Relaxed surfaces of NaCoTiO4 (P21/m)

Miller indices refer to the conventional cell with roughly a = 5.7 Å, b = 11.2 Å, c = 5.0 Å, beta = 90.1°. A slab's termination, or an adsorbate's site, needn't be the most stable one. Unless it was free, the lattice is the bulk crystal's, which may come from another functional.

A (010) slab (8 Co, 8 Na, 32 O and 8 Ti atoms), relaxed in r2SCAN:
56
Lattice="4.9686 0 0 -0.066 11.3743 0 0 0 26.082" pbc="T T F"
Na 3.697 4.966 7.651
Na 0.408 10.655 7.714
O 4.586 0.664 9.174
O 2.05 2.141 9.2
O 4.506 3.593 9.198
O 2.092 5.029 9.193
O 4.563 6.334 9.181
O 2.025 7.832 9.218
O 4.5 9.271 9.205
O 2.023 10.696 9.205
Ti 3.701 2.049 10.146
Ti 3.689 7.74 10.106
Co 1.24 0.72 10.213
Co 1.223 6.399 10.213
Co 3.647 10.673 10.207
Ti 1.219 3.657 10.257
Co 3.692 4.986 10.257
Ti 1.213 9.328 10.364
O 2.857 0.678 11.242
O 0.417 2.139 11.209
O 0.394 7.806 11.23
O 0.287 10.734 11.242
O 2.881 3.561 11.271
O 0.347 5.035 11.251
O 2.834 6.379 11.25
O 2.875 9.255 11.283
Na 1.879 1.916 13.022
Na 3.793 4.962 13.043
Na 3.76 10.649 13.039
Na 1.846 7.603 13.06
O 2.867 0.692 14.832
O 2.908 3.568 14.799
O 0.32 5.047 14.84
O 2.824 6.366 14.84
O 2.848 9.249 14.811
O 0.314 10.723 14.831
O 0.427 2.119 14.852
O 0.384 7.826 14.873
Ti 1.246 3.641 15.718
Ti 1.186 9.344 15.825
Co 3.659 10.673 15.825
Co 1.256 0.712 15.869
Co 3.68 4.986 15.875
Co 1.207 6.407 15.869
Ti 3.668 7.736 15.936
Ti 3.722 2.053 15.976
O 4.596 0.647 16.901
O 2.058 2.145 16.864
O 4.533 3.583 16.877
O 2.056 5.009 16.877
O 4.553 6.351 16.908
O 2.017 7.828 16.882
O 4.473 9.28 16.884
O 2.059 10.716 16.889
Na 0.441 4.968 18.368
Na 3.664 10.653 18.431

A (010) slab (4 Co, 4 Na, 16 O and 4 Ti atoms), relaxed in r2SCAN with the first 10 atoms held:
28
Lattice="4.9686 0 0 -0.033 5.6872 0 0 0 24.3099" pbc="T T F"
Co 1.242 0.708 10.237
Ti 3.726 2.022 10.208
Ti 1.21 3.665 10.243
Co 3.693 4.979 10.214
O 0.427 2.123 11.235
O 0.33 5.026 11.248
O 2.86 0.664 11.269
O 2.878 3.56 11.257
Na 1.881 1.981 13.041
Na 3.77 4.939 13.041
Na 1.115 0.749 7.529
Na 3.027 3.652 7.561
O 2.06 2.132 9.147
O 4.59 0.659 9.183
O 4.52 3.562 9.189
O 2.068 5.026 9.152
O 2.823 0.586 14.718
O 0.364 2.01 14.744
O 2.831 3.487 14.717
O 0.301 4.912 14.753
Co 1.186 0.604 15.725
Co 3.647 4.891 15.748
Ti 3.709 1.965 15.873
Ti 1.209 3.539 15.881
O 4.564 0.537 16.725
O 1.979 2.011 16.721
O 4.447 3.491 16.735
O 2.047 4.974 16.724

A (001) slab (12 Co, 12 Na, 48 O and 12 Ti atoms), relaxed in r2SCAN:
84
Lattice="5.6872 0 0 0 11.262 0 0 0 29.0069" pbc="T T F"
Na 0.762 2.816 7.119
O 5.046 0.933 7.439
O 5.046 4.698 7.439
O 2.084 0.894 7.496
O 2.084 4.737 7.496
Ti 3.592 0.33 8.32
Ti 3.592 5.301 8.32
Co 0.686 0.025 8.366
Co 0.686 5.606 8.366
O 4.936 6.662 9.103
O 4.936 10.231 9.103
O 2.118 6.661 9.15
O 2.118 10.232 9.15
Na 0.655 8.447 9.665
O 0.59 0.978 9.925
O 0.59 4.653 9.925
Na 3.562 8.447 9.936
O 3.549 1.071 10.031
O 3.549 4.56 10.031
Na 4.975 2.816 10.819
Ti 2.011 5.666 10.801
Co 4.93 5.682 10.771
Ti 2.011 11.227 10.801
Co 4.93 11.211 10.771
O 0.63 6.714 11.636
O 3.511 6.688 11.595
O 0.63 10.179 11.636
O 3.511 10.205 11.595
O 4.995 0.984 12.379
O 4.995 4.647 12.379
O 2.081 0.984 12.463
O 2.081 4.647 12.463
Ti 3.624 5.645 13.247
Ti 3.624 11.248 13.247
Co 0.669 5.649 13.263
Na 0.711 8.447 13.288
Co 0.669 11.244 13.263
Na 1.965 2.816 13.873
O 2.085 6.671 14.108
O 4.981 6.678 14.15
O 2.085 10.222 14.108
O 4.981 10.215 14.15
O 0.62 1.047 14.857
O 3.515 1.04 14.899
O 0.62 4.584 14.857
O 3.515 4.591 14.899
Na 3.635 8.447 15.134
Co 4.932 0.018 15.744
Na 4.889 2.816 15.718
Co 4.932 5.613 15.744
Ti 1.976 0.014 15.76
Ti 1.976 5.617 15.76
O 3.52 6.615 16.544
O 3.52 10.278 16.544
O 0.605 6.615 16.628
O 0.605 10.278 16.628
O 2.09 1.057 17.412
O 4.971 1.083 17.371
O 4.971 4.548 17.371
O 2.09 4.574 17.412
Ti 3.59 0.035 18.206
Co 0.671 0.051 18.236
Co 0.671 5.58 18.236
Ti 3.59 5.596 18.206
Na 0.625 8.447 18.188
O 2.052 6.702 18.975
O 2.052 10.191 18.975
Na 2.039 2.816 19.071
O 5.01 6.609 19.082
O 5.01 10.284 19.082
Na 4.945 2.816 19.342
O 0.665 1.031 19.904
O 3.483 1.03 19.857
O 0.665 4.6 19.904
O 3.483 4.601 19.857
Co 4.914 5.656 20.64
Co 4.914 11.237 20.64
Ti 2.008 5.961 20.687
Ti 2.008 10.932 20.687
O 3.516 6.525 21.511
O 3.516 10.368 21.511
O 0.555 6.564 21.567
O 0.555 10.329 21.567
Na 4.839 8.447 21.888

A (011) slab (12 Co, 12 Na, 48 O and 12 Ti atoms), relaxed in r2SCAN:
84
Lattice="5.6872 0 0 0.0288 12.3093 0 0 0 28.6257" pbc="T T F"
Na 0.846 1.92 7.376
O 5.081 3.831 7.466
O 2.112 3.877 7.531
O 0.591 12.056 8.217
O 3.532 11.975 8.282
Ti 3.628 4.18 8.482
Co 0.713 4.429 8.623
Co 4.942 10.798 8.691
Ti 2.035 11.089 8.794
O 0.685 9.569 8.991
O 3.496 9.574 8.967
O 0.622 2.991 9.739
O 2.135 5.187 9.717
O 4.97 5.186 9.674
O 3.559 2.897 9.811
Na 0.765 7.219 9.78
Na 4.806 0.957 9.89
O 5.003 11.043 10.506
O 2.095 11.1 10.651
Ti 3.603 9.659 10.817
Co 4.954 3.647 10.889
Co 0.692 9.815 10.888
Ti 2.01 3.728 10.95
O 2.101 8.494 11.236
O 5.018 8.465 11.252
Na 3.743 6.442 11.406
O 5.007 2.073 11.972
O 3.533 4.258 12.04
O 2.087 2.066 12.05
O 0.628 4.256 12.117
Na 1.995 12.122 12.674
O 3.533 10.045 12.818
O 0.629 10.097 12.801
Ti 3.622 2.611 13.149
Co 0.673 2.646 13.188
Ti 2.007 8.847 13.217
Co 4.954 8.772 13.168
O 3.534 7.53 13.502
O 0.648 7.516 13.58
O 0.626 1.041 14.236
O 3.513 1.023 14.261
Na 0.724 5.267 14.268
O 4.974 3.246 14.39
O 2.088 3.264 14.365
Na 4.906 11.33 14.358
O 4.982 9.081 15.046
O 2.095 9.067 15.124
Co 4.928 1.641 15.438
Ti 3.623 7.75 15.409
Ti 1.979 1.676 15.476
Co 0.676 7.825 15.458
O 5.001 6.5 15.824
O 2.097 6.552 15.808
Na 3.635 4.475 15.951
O 4.973 0.031 16.508
O 2.068 0.029 16.585
O 3.514 2.221 16.575
O 0.594 2.215 16.653
Na 1.886 10.155 17.22
O 0.611 8.132 17.374
O 3.528 8.102 17.389
Co 0.647 0.641 17.737
Ti 3.591 0.559 17.675
Co 4.937 6.782 17.738
Ti 2.026 6.938 17.808
O 3.535 5.497 17.974
O 0.626 5.554 18.12
Na 0.795 3.33 18.736
O 2.041 1.39 18.815
Na 4.865 9.378 18.846
O 4.978 1.297 18.886
O 3.494 11.41 18.909
O 0.66 11.411 18.951
O 4.945 7.028 19.635
O 2.133 7.023 19.658
Ti 3.594 5.507 19.831
Co 0.688 5.799 19.935
Co 4.917 12.168 20.003
Ti 1.973 0.108 20.143
O 2.098 4.622 20.344
O 5.038 4.54 20.409
O 3.489 0.41 21.094
O 0.52 0.456 21.16
Na 4.754 2.368 21.249

A (20-1) slab (20 Co, 20 Na, 80 O and 20 Ti atoms), relaxed in r2SCAN:
140
Lattice="11.262 0 0 0 11.4208 0 0 0 28.1026" pbc="T T F"
Na 8.447 6.918 7.501
O 6.606 5.764 8.221
O 10.287 5.764 8.221
Na 8.447 10.063 8.181
O 6.582 2.784 8.311
O 10.311 2.784 8.311
O 6.664 8.584 8.284
O 10.229 8.584 8.284
O 6.617 0 8.414
O 10.277 0 8.414
Na 8.447 1.595 8.989
Ti 5.963 4.273 9.12
Ti 10.93 4.273 9.12
Co 5.714 1.383 9.169
Co 11.179 1.383 9.169
Co 5.757 9.996 9.168
Co 11.136 9.996 9.168
Ti 5.859 7.212 9.251
Ti 11.034 7.212 9.251
O 0.997 2.895 9.928
O 4.634 2.895 9.928
O 0.943 5.696 9.887
O 4.688 5.696 9.887
O 0.956 8.568 9.923
O 4.675 8.568 9.923
O 1 11.401 9.867
O 4.631 11.401 9.867
Na 2.816 1.39 10.173
Na 2.816 4.7 10.712
O 6.635 1.411 10.76
O 10.258 1.411 10.76
O 6.725 4.288 10.815
O 10.168 4.288 10.815
O 6.693 9.888 10.756
O 10.2 9.888 10.756
O 6.731 7.103 10.879
O 10.162 7.103 10.879
Na 2.816 8.441 11.31
Ti 0.039 11.301 11.496
Ti 5.592 11.301 11.496
Na 8.447 5.617 11.62
Co 5.634 5.687 11.575
Co 11.259 5.687 11.575
Co 5.657 8.533 11.58
Co 11.236 8.533 11.58
Ti 0.067 2.828 11.657
Ti 5.564 2.828 11.657
O 1.034 7.117 12.305
O 4.597 7.117 12.305
Na 8.447 9.646 12.272
O 1.076 1.364 12.399
O 4.555 1.364 12.399
O 1.026 4.314 12.436
O 4.605 4.314 12.436
O 1.043 9.933 12.394
O 4.588 9.933 12.394
O 6.668 5.628 13.213
O 10.225 5.628 13.213
O 6.642 8.537 13.223
O 10.251 8.537 13.223
O 6.652 11.377 13.217
O 10.241 11.377 13.217
Na 2.816 0 13.315
O 6.627 2.787 13.28
O 10.266 2.787 13.28
Na 8.447 1.449 13.907
Ti 0.062 7.049 13.926
Ti 5.569 7.049 13.926
Co 0.027 1.376 14.049
Co 5.604 1.376 14.049
Co 5.658 4.23 14.054
Co 11.235 4.23 14.054
Na 2.816 4.157 14.196
Ti 5.693 9.978 14.177
Ti 11.2 9.978 14.177
O 0.996 2.819 14.823
O 4.635 2.819 14.823
Na 8.447 5.607 14.787
O 1.021 5.651 14.886
O 4.61 5.651 14.886
O 1.011 8.49 14.88
O 4.62 8.49 14.88
O 1.037 11.4 14.889
O 4.594 11.4 14.889
O 6.657 1.293 15.666
O 10.236 1.293 15.666
O 6.707 4.242 15.703
O 10.186 4.242 15.703
O 6.674 7.095 15.709
O 10.219 7.095 15.709
Na 2.816 7.382 15.831
O 6.665 9.911 15.798
O 10.228 9.911 15.798
Ti 5.698 2.778 16.446
Ti 11.195 2.778 16.446
Co 0.026 8.494 16.523
Co 5.605 8.494 16.523
Co 0.003 11.34 16.528
Co 5.628 11.34 16.528
Na 2.816 11.411 16.483
Ti 5.67 5.727 16.606
Ti 11.223 5.727 16.606
Na 8.447 8.587 16.793
O 1.1 9.925 17.224
O 4.531 9.925 17.224
O 1.094 1.319 17.287
O 4.537 1.319 17.287
O 1.004 4.195 17.342
O 4.627 4.195 17.342
O 1.062 7.14 17.347
O 4.569 7.14 17.347
Na 8.447 0.907 17.391
Na 8.447 4.217 17.93
O 6.628 2.712 18.175
O 10.265 2.712 18.175
O 6.632 5.626 18.235
O 10.262 5.626 18.235
O 6.587 8.459 18.179
O 10.306 8.459 18.179
O 6.574 11.332 18.216
O 10.319 11.332 18.216
Co 0.083 4.224 18.934
Co 5.548 4.224 18.934
Co 0.126 7.032 18.934
Co 5.505 7.032 18.934
Ti 0.228 9.816 18.852
Ti 5.403 9.816 18.852
Ti 0.332 1.334 18.983
Ti 5.299 1.334 18.983
Na 2.816 4.011 19.113
O 0.986 5.607 19.689
O 4.645 5.607 19.689
O 0.951 2.822 19.791
O 4.68 2.822 19.791
O 1.033 8.444 19.818
O 4.598 8.444 19.818
Na 2.816 6.964 19.922
O 0.975 11.264 19.881
O 4.656 11.264 19.881
Na 2.816 10.11 20.601
